Relaxed point defects in Sb2F7 (P21/m)

Each is one defect in a periodic cell, named by the atoms that it adds and removes. Nearby atoms may have rearranged, and its site needn't be the most stable one. Unless it was free, the lattice is the bulk crystal's, which may come from another functional.

One Sb vacancy (F84Sb23, charge -1), loosely relaxed in r2SCAN+rVV10:
107
Lattice="0 10.7265 0 3.6727 0 10.6311 13.9921 0 -0.029" pbc="T T T"
F 10.271 9.857 0.365
F 10.325 6.246 0.504
F 3.82 7.744 0.52
F 5.897 9.806 0.527
F 6.115 6.199 0.569
F 7.83 8.14 0.61
F 1.499 6.433 0.738
F 12.106 8.118 0.749
Sb 7.641 2.606 0.844
Sb 2.843 2.905 0.824
Sb 12.359 3.338 0.939
F 1.64 9.085 1.255
F 10.794 1.36 1.547
F 1.187 3.622 1.463
F 1.863 1.102 1.608
F 6.234 1.353 1.625
F 12.63 5.196 1.558
F 6.32 3.922 1.687
F 10.549 3.923 1.713
F 4.135 5.382 2.191
Sb 10.577 10.256 2.279
F 4.079 10.436 2.336
F 8.579 5.579 2.402
F 5.444 8.003 2.358
F 9.813 8.054 2.351
F 13.71 10.54 2.376
F 8.681 10.658 2.351
Sb 10.465 6.088 2.484
Sb 5.972 10.032 2.512
Sb 5.95 5.884 2.552
Sb 1.521 10.415 3.012
F 3.464 2.529 3.443
F 12.708 2.778 3.52
F 8.077 2.71 3.564
F 2.661 8.011 3.951
F 12.032 8.101 3.988
F 7.347 8.119 4.145
F 14.924 1.441 4.24
F 5.644 1.259 4.321
F 10.271 1.342 4.346
F 5.607 3.948 4.327
F 14.915 4.102 4.292
F 10.257 4.059 4.411
F 4.78 6.593 4.721
F 4.827 9.31 4.708
F 14.145 6.692 4.807
F 14.215 9.394 4.76
F 9.505 6.765 4.883
Sb 4.497 2.586 5.037
F 9.498 9.482 4.968
Sb 9.173 2.682 5.102
Sb 13.802 2.83 5.061
Sb 3.728 7.969 5.524
Sb 13.089 8.035 5.558
F 3.397 1.207 5.726
F 3.362 3.92 5.735
Sb 8.436 8.106 5.694
F 12.779 1.399 5.772
F 8.056 1.368 5.894
F 8.079 4.046 5.895
F 12.671 4.107 5.875
F 2.664 9.367 6.243
F 2.609 6.669 6.313
F 11.941 6.756 6.348
F 12.038 9.458 6.262
F 7.345 6.683 6.375
F 7.311 9.369 6.541
F 5.544 2.596 6.626
F 14.885 2.732 6.605
F 10.225 2.677 6.682
F 4.868 7.979 7.006
F 14.168 8.112 7.108
F 9.509 8.013 7.247
Sb 6.987 4.792 8.011
F 4.391 5.199 7.951
Sb 11.721 0.605 8.138
Sb 16.389 0.585 8.192
F 3.163 2.628 8.157
Sb 16.524 4.64 8.198
F 13.581 5.247 8.2
F 13.577 0.131 8.268
F 8.954 0.19 8.296
F 12.473 2.664 8.333
F 7.785 2.789 8.318
Sb 11.755 4.679 8.259
F 4.249 0.106 8.356
Sb 7.117 0.807 8.42
F 8.778 5.356 8.433
F 6.471 6.867 8.904
F 11.395 9.343 8.901
F 11.496 6.709 9.048
F 15.938 9.354 9.009
F 15.984 6.6 9.169
F 6.489 9.435 9.488
F 4.138 8.18 9.627
F 5.552 2.331 9.837
Sb 14.644 7.985 9.821
F 15.007 3.59 9.877
Sb 10.151 7.999 9.891
F 10.099 2.749 9.972
F 17.308 4.384 10.012
F 6.78 4.577 10.025
F 11.779 0.828 10.123
F 16.369 1.02 10.073
F 12 4.446 10.217
F 7.593 0.997 10.307
Sb 5.786 7.892 10.399

One Sb vacancy (F84Sb23, charge -3), loosely relaxed in r2SCAN+rVV10:
107
Lattice="0 10.7265 0 3.6727 0 10.6311 13.9921 0 -0.029" pbc="T T T"
F 1.456 6.068 0.135
F 10.286 6.22 0.441
F 0.592 9.444 0.387
F 10.44 9.827 0.36
F 5.949 6.258 0.486
F 5.818 9.882 0.451
F 7.682 8.141 0.641
F 12.157 7.962 0.72
Sb 7.682 2.672 0.837
F 2.773 8.236 0.835
Sb 2.578 2.722 0.943
Sb 12.319 3.282 0.931
F 1.564 1.054 1.111
F 10.756 1.352 1.521
F 0.9 3.533 1.532
F 12.562 5.17 1.492
F 6.293 1.393 1.608
F 6.332 3.993 1.611
F 10.496 3.923 1.732
F 8.656 10.66 2.237
F 4.085 5.445 2.286
F 9.837 8.049 2.263
F 5.248 8.053 2.251
Sb 1.013 9.661 2.316
Sb 10.568 10.264 2.308
F 13.219 10.478 2.341
F 4.08 10.638 2.34
F 8.585 5.606 2.371
Sb 10.484 6.071 2.425
F 14.26 7.903 2.418
Sb 5.907 10.09 2.441
Sb 5.897 5.982 2.476
F 3.499 2.58 3.524
F 8.125 2.776 3.537
F 12.7 2.794 3.547
F 2.681 8.012 3.958
F 11.965 8.018 4.066
F 7.329 8.11 4.081
F 14.917 1.367 4.169
F 5.72 1.307 4.316
F 10.299 1.41 4.286
F 5.644 4.004 4.299
F 14.986 4.053 4.315
F 10.308 4.117 4.418
F 4.836 6.654 4.748
F 4.847 9.353 4.715
F 14.198 9.342 4.768
F 14.127 6.598 4.926
F 9.49 6.764 4.865
F 9.485 9.474 4.854
Sb 13.899 2.711 5.015
Sb 4.582 2.63 5.065
Sb 9.208 2.736 5.092
Sb 3.739 8.014 5.511
Sb 13.102 8.013 5.577
Sb 8.419 8.124 5.637
F 3.533 1.238 5.815
F 8.136 1.368 5.829
F 12.802 1.357 5.8
F 3.438 3.959 5.796
F 12.826 4.02 5.905
F 8.115 4.079 5.871
F 2.643 6.7 6.317
F 2.678 9.389 6.274
F 12.043 9.425 6.305
F 11.953 6.747 6.426
F 7.332 6.781 6.405
F 7.327 9.471 6.407
F 14.976 2.603 6.582
F 5.649 2.686 6.622
F 10.306 2.686 6.642
F 4.859 8.057 7.025
F 14.185 8.111 7.134
F 9.528 8.134 7.173
F 4.362 5.284 7.977
F 3.225 2.596 8.133
Sb 16.551 4.609 8.143
Sb 16.46 0.566 8.163
Sb 11.813 0.657 8.162
Sb 11.823 4.728 8.193
F 13.656 0.107 8.264
F 9.061 0.174 8.321
F 12.565 2.676 8.336
F 7.983 2.779 8.268
F 9.123 5.258 8.274
F 13.639 5.348 8.254
F 4.318 0.068 8.391
Sb 7.174 0.621 8.405
Sb 7.269 4.689 8.373
F 11.443 6.732 9.043
F 16.09 9.278 9.024
F 11.441 9.363 8.956
F 16.097 6.61 9.121
F 7.152 6.825 9.207
F 6.961 9.517 9.186
F 5.589 2.808 9.734
Sb 14.709 7.964 9.794
Sb 10.09 8.061 9.823
F 10.194 2.682 9.924
F 14.916 3.511 9.901
Sb 5.439 7.75 9.88
F 16.366 1.028 10.037
F 17.223 4.302 9.98
F 11.957 0.858 10.142
F 11.967 4.486 10.17
F 7.495 1.102 10.282
F 7.578 4.443 10.274

One Sb vacancy (F84Sb23, charge -2, atomic moments summing to 0.9 μB), loosely relaxed in r2SCAN+rVV10:
107
Lattice="0 10.7265 0 3.6727 0 10.6311 13.9921 0 -0.029" pbc="T T T"
F 1.313 6.105 0.098
F 0.511 9.261 0.433
F 10.58 9.91 0.442
F 10.335 6.179 0.464
F 5.898 6.31 0.49
F 5.828 9.881 0.465
F 7.704 8.146 0.655
Sb 2.386 2.577 0.843
Sb 7.645 2.695 0.818
F 12.165 7.907 0.766
Sb 12.211 3.183 0.922
F 2.727 8.191 0.885
F 1.663 0.782 0.998
F 14.389 2.995 1.282
F 6.271 1.411 1.598
F 11.177 1.421 1.587
F 6.304 4.027 1.578
F 12.624 4.969 1.625
F 10.495 3.881 1.763
F 8.801 0.083 2.199
F 4.047 5.491 2.293
F 5.254 8.086 2.298
F 9.895 8.128 2.288
F 8.624 5.662 2.394
Sb 10.512 6.103 2.448
Sb 1.02 9.508 2.36
Sb 5.918 10.11 2.449
Sb 10.652 10.233 2.405
F 13.201 10.308 2.374
F 4.087 10.622 2.355
Sb 5.862 6.006 2.479
F 14.283 7.758 2.508
F 12.644 2.792 3.42
F 3.51 2.585 3.468
F 8.095 2.809 3.535
F 14.86 1.358 4.035
F 2.702 8.038 4.024
F 14.951 4.024 4.099
F 12.018 7.995 4.109
F 7.353 8.133 4.101
F 5.708 1.316 4.3
F 10.285 1.465 4.258
F 5.625 4.027 4.268
F 10.282 4.163 4.398
F 4.864 6.687 4.768
F 9.532 6.806 4.841
F 14.253 9.317 4.808
F 4.882 9.396 4.751
F 9.509 9.508 4.83
Sb 13.871 2.719 4.889
Sb 4.564 2.646 5.026
F 14.188 6.577 5.041
Sb 9.19 2.774 5.081
Sb 13.148 8.009 5.633
Sb 3.792 8.053 5.555
Sb 8.46 8.152 5.642
F 12.783 1.383 5.708
F 3.495 1.275 5.786
F 8.134 1.395 5.83
F 3.432 3.996 5.758
F 12.827 4.046 5.777
F 8.108 4.118 5.875
F 12.082 9.435 6.313
F 14.986 2.641 6.431
F 2.71 6.722 6.368
F 7.397 6.802 6.429
F 2.736 9.409 6.356
F 7.389 9.496 6.443
F 11.986 6.754 6.471
F 5.624 2.7 6.589
F 10.3 2.723 6.621
F 4.934 8.064 7.047
F 14.214 8.131 7.207
F 9.601 8.151 7.151
Sb 16.518 4.675 8.031
F 4.347 5.265 8.026
Sb 11.822 0.68 8.147
F 3.192 2.672 8.078
F 13.679 0.169 8.247
Sb 16.486 0.644 8.205
F 7.96 2.793 8.235
Sb 11.822 4.75 8.173
F 12.55 2.704 8.272
Sb 7.259 4.724 8.35
F 13.661 5.317 8.27
F 4.328 0.115 8.387
F 9.077 0.222 8.391
Sb 7.192 0.663 8.416
F 9.123 5.239 8.377
F 11.482 9.39 8.976
F 11.473 6.743 9.062
F 16.101 6.676 9.072
F 16.104 9.358 9.114
F 7.172 6.786 9.273
F 6.985 9.604 9.308
F 5.422 2.63 9.647
Sb 14.74 8.011 9.824
Sb 10.118 8.084 9.826
F 10.17 2.684 9.902
Sb 5.424 7.76 9.882
F 14.742 3.189 9.977
F 16.943 4.299 9.962
F 11.972 0.897 10.121
F 16.53 1.183 10.098
F 11.946 4.486 10.149
F 7.505 1.297 10.314
F 7.377 4.329 10.261

One Sb vacancy (F84Sb23, atomic moments summing to 0.9 μB), loosely relaxed in r2SCAN+rVV10:
107
Lattice="0 10.7265 0 3.6727 0 10.6311 13.9921 0 -0.029" pbc="T T T"
F 6.03 6.197 0.501
F 10.472 6.187 0.548
F 5.829 9.783 0.511
F 10.41 9.83 0.531
F 1.349 6.467 0.553
F 3.714 7.741 0.573
F 12.296 8.103 0.643
F 7.776 8.121 0.682
Sb 7.622 2.623 0.819
Sb 12.194 2.741 0.782
Sb 2.747 2.977 0.793
F 1.517 9.13 1.148
F 1.028 3.722 1.178
F 1.71 1.157 1.548
F 6.302 1.307 1.605
F 6.198 3.884 1.588
F 10.979 1.312 1.7
F 10.688 3.948 1.681
F 4.042 5.366 2.143
F 8.5 5.412 2.26
F 4.05 10.463 2.346
F 10.017 7.91 2.398
F 5.39 7.989 2.356
F 13.599 10.541 2.386
F 8.761 10.558 2.435
Sb 5.861 5.856 2.478
Sb 10.405 5.877 2.46
Sb 5.932 10.007 2.499
Sb 10.621 10.078 2.493
F 12.333 5.811 2.628
Sb 1.45 10.434 2.933
F 3.419 2.549 3.51
F 12.699 2.77 3.47
F 8.061 2.614 3.556
F 2.656 8.122 3.998
F 12.104 8.231 4.046
F 7.452 8.033 4.062
F 14.914 1.446 4.177
F 14.917 4.106 4.205
F 5.611 1.254 4.344
F 10.282 1.31 4.349
F 5.606 3.949 4.293
F 10.218 4.025 4.306
F 4.735 6.591 4.619
F 4.895 9.321 4.71
F 9.603 6.679 4.821
F 14.259 6.825 4.817
F 9.6 9.383 4.861
F 14.27 9.525 4.874
Sb 13.801 2.849 5
Sb 4.506 2.611 5.06
Sb 9.162 2.646 5.088
Sb 3.785 7.986 5.513
Sb 8.514 8.026 5.631
Sb 13.167 8.113 5.607
F 12.786 1.433 5.745
F 3.392 1.279 5.838
F 3.431 3.978 5.811
F 12.707 4.149 5.83
F 8.089 1.323 5.915
F 8.065 4.018 5.851
F 7.417 6.615 6.306
F 2.69 6.655 6.31
F 12.036 6.79 6.346
F 2.784 9.358 6.36
F 12.092 9.491 6.368
F 14.918 2.754 6.525
F 7.422 9.32 6.455
F 5.571 2.628 6.636
F 10.251 2.719 6.634
F 5 7.878 6.927
F 9.611 7.954 7.165
F 14.234 8.134 7.174
Sb 7.012 4.785 8.004
Sb 16.379 4.808 8.094
Sb 11.76 0.634 8.18
Sb 16.422 0.705 8.172
Sb 11.776 4.716 8.228
F 4.27 0.211 8.308
F 8.989 0.186 8.35
F 13.622 0.174 8.267
F 3.067 2.742 8.329
F 12.461 2.711 8.28
F 7.822 2.823 8.291
F 13.639 5.204 8.287
F 8.811 5.343 8.349
Sb 7.16 0.825 8.445
F 4.256 5.198 8.371
F 16.017 6.765 8.938
F 6.529 6.899 8.873
F 11.464 9.378 8.997
F 15.904 9.483 9.013
F 11.552 6.748 9.06
F 4.189 8.328 9.422
F 6.573 9.472 9.481
F 5.587 2.385 9.737
Sb 14.713 8.077 9.826
F 10.139 2.662 9.901
Sb 10.168 8.019 9.878
F 14.547 2.593 10.027
F 6.879 4.603 10.028
F 16.286 4.499 10.084
F 11.918 0.868 10.165
F 16.565 0.992 10.174
F 11.942 4.465 10.19
F 7.601 1.078 10.332
Sb 5.756 7.936 10.315

One Sb vacancy (F84Sb23, charge +2, atomic moments summing to 0.8 μB), loosely relaxed in r2SCAN+rVV10:
107
Lattice="0 10.7265 0 3.6727 0 10.6311 13.9921 0 -0.029" pbc="T T T"
F 5.968 6.15 0.544
F 1.369 6.414 0.496
F 5.881 9.804 0.513
Sb 7.651 2.659 0.693
Sb 2.537 2.93 0.739
Sb 12.059 2.86 0.709
F 3.684 7.749 0.671
F 12.433 7.906 0.65
F 7.805 8.086 0.678
F 10.498 9.701 0.655
F 10.378 6.135 0.84
F 0.74 3.579 1.001
F 1.426 9.078 1.101
F 1.609 1.083 1.455
F 6.284 1.357 1.643
F 10.959 1.293 1.697
F 6.383 4.046 1.801
F 10.354 4.049 2.026
F 3.91 5.311 2.168
F 4.096 10.512 2.342
Sb 5.678 5.863 2.446
F 5.519 7.84 2.38
F 13.52 10.496 2.395
Sb 5.991 10.192 2.468
F 8.777 10.599 2.452
F 10.022 7.782 2.598
Sb 10.662 10.194 2.564
F 8.315 5.618 2.708
Sb 10.185 5.867 2.724
Sb 1.387 10.385 2.881
F 11.955 5.816 3.256
F 3.454 2.501 3.43
F 12.676 2.763 3.43
F 8.111 2.678 3.479
F 2.787 8.128 3.959
F 14.909 1.431 4.096
F 14.914 4.092 4.143
F 7.553 8.026 4.054
F 12.213 8.304 4.086
F 5.562 4.007 4.206
F 5.671 1.283 4.275
F 10.343 1.468 4.294
F 10.099 4.254 4.382
F 4.843 6.54 4.476
F 9.748 6.624 4.697
F 5.033 9.297 4.693
F 14.375 6.843 4.839
Sb 13.802 2.832 4.938
F 9.698 9.366 4.897
F 14.388 9.546 4.908
Sb 4.512 2.612 4.986
Sb 9.125 2.696 5.061
Sb 3.912 7.968 5.464
Sb 8.601 8.008 5.618
Sb 13.28 8.127 5.63
F 12.796 1.408 5.704
F 3.404 3.965 5.707
F 3.443 1.238 5.771
F 8.128 1.292 5.83
F 7.955 3.993 5.805
F 12.717 4.122 5.801
F 7.574 6.538 6.222
F 2.828 6.601 6.209
F 12.156 6.785 6.356
F 2.938 9.293 6.399
F 12.195 9.498 6.409
F 5.583 2.668 6.547
F 14.924 2.712 6.458
F 7.539 9.261 6.519
F 10.221 2.797 6.591
F 5.175 7.723 6.812
F 9.758 7.824 7.087
F 14.332 8.149 7.207
Sb 16.394 4.828 7.903
Sb 11.773 0.645 8.038
Sb 7.021 4.77 8.023
Sb 16.431 0.703 8.065
F 3.042 2.709 8.115
Sb 11.795 4.777 8.137
F 12.377 2.718 8.228
F 7.796 2.792 8.24
F 13.627 0.248 8.305
F 4.258 5.153 8.303
F 13.669 5.17 8.29
F 4.255 0.246 8.417
F 9.007 0.209 8.415
F 8.841 5.275 8.35
Sb 7.159 0.802 8.45
F 16.084 6.733 8.853
F 6.656 6.898 8.898
F 11.494 9.404 8.983
F 11.597 6.764 9.05
F 15.944 9.535 9.155
F 4.264 8.258 9.304
F 6.624 9.457 9.519
F 5.517 2.376 9.621
F 16.185 4.374 9.886
Sb 14.837 8.024 9.868
Sb 10.235 8.067 9.85
F 9.926 2.797 10.033
F 6.858 4.557 10.026
F 11.741 0.958 10.066
F 16.348 1.285 10.092
F 11.87 4.457 10.137
F 7.514 1.128 10.349
F 14.154 2.775 10.256
Sb 5.776 7.908 10.304

One Sb vacancy (F84Sb23, charge +3), loosely relaxed in r2SCAN+rVV10:
107
Lattice="0 10.7265 0 3.6727 0 10.6311 13.9921 0 -0.029" pbc="T T T"
F 9.991 9.659 0.298
F 5.944 6.368 0.384
F 3.19 8.03 0.499
F 5.365 9.87 0.498
Sb 12.531 2.56 0.609
F 10.655 6.012 0.612
Sb 7.705 2.69 0.698
Sb 2.564 3.058 0.827
F 12.032 8.343 0.76
F 7.378 8.567 0.801
F 10.982 1.108 1.379
F 6.597 1.152 1.419
F 6.145 3.889 1.378
F 1.714 0.793 1.735
F 1.305 4.181 1.695
F 10.755 3.905 1.793
F 3.879 5.285 1.794
Sb 10.646 9.97 2.128
Sb 6.373 9.785 2.199
Sb 5.659 5.799 2.271
F 8.516 5.334 2.381
F 9.97 7.558 2.376
F 5.318 7.975 2.361
F 1.099 8.778 2.408
F 8.688 10.349 2.374
Sb 10.355 5.668 2.476
F 13.345 0.113 2.688
F 12.06 5.871 3.148
Sb 1.137 10.453 3.171
F 8.095 2.662 3.38
F 3.284 2.569 3.457
F 12.854 2.903 3.455
F 2.873 10.326 3.811
F 7.631 8.011 3.906
F 12.405 8.427 3.904
F 10.408 1.48 4.044
F 5.476 3.957 4.114
F 10.197 4.22 4.121
F 5.483 1.233 4.193
F 14.981 1.42 4.224
F 3.294 7.607 4.271
F 15.067 4.141 4.37
F 9.796 6.551 4.575
F 9.899 9.255 4.663
F 14.484 6.991 4.808
Sb 9.228 2.674 4.882
F 14.5 9.704 4.874
Sb 4.443 2.605 4.955
Sb 13.844 2.933 5.047
Sb 8.762 7.973 5.439
F 5.26 9.091 5.544
Sb 13.255 8.161 5.554
F 8.267 1.267 5.69
F 12.78 1.508 5.7
F 8.094 3.993 5.663
F 3.415 3.95 5.813
F 5.182 6.411 5.816
F 3.375 1.296 5.86
F 12.762 4.249 5.856
Sb 3.961 7.823 5.996
F 7.72 6.595 6.192
F 12.118 6.821 6.212
F 7.761 9.321 6.28
F 12.204 9.561 6.258
F 10.351 2.83 6.387
F 5.621 2.642 6.457
F 2.799 9.242 6.471
F 14.918 2.687 6.584
F 2.685 6.613 6.708
F 9.858 7.88 6.996
F 14.286 8.246 7.135
Sb 7.055 4.654 7.807
Sb 16.472 0.601 8.015
Sb 7.088 0.683 7.982
F 7.782 2.709 8.044
F 4.595 7.959 7.975
F 13.649 0.288 8.111
Sb 11.82 0.871 8.132
F 4.339 0.182 8.184
F 12.511 2.909 8.215
Sb 16.464 4.673 8.193
Sb 11.774 4.899 8.172
F 4.352 5.03 8.212
F 3.111 2.609 8.285
F 13.606 5.468 8.3
F 8.905 0.156 8.385
F 8.831 5.147 8.36
F 6.764 6.763 8.781
F 6.695 9.297 8.822
F 15.929 9.33 8.978
F 11.278 9.57 9.019
F 11.43 7.004 9.146
F 16.161 6.659 9.216
Sb 9.936 8.229 9.644
F 10.264 2.581 9.743
Sb 14.71 7.95 9.741
Sb 5.618 7.985 9.743
F 6.568 4.298 9.801
F 6.831 1.101 9.862
F 14.838 2.761 9.892
F 16.547 0.852 10.08
F 12.199 1.033 10.086
F 11.866 4.626 10.132
F 16.733 4.363 10.194
F 4.475 9.31 10.349
F 4.606 6.593 10.408
F 4.627 2.462 10.505
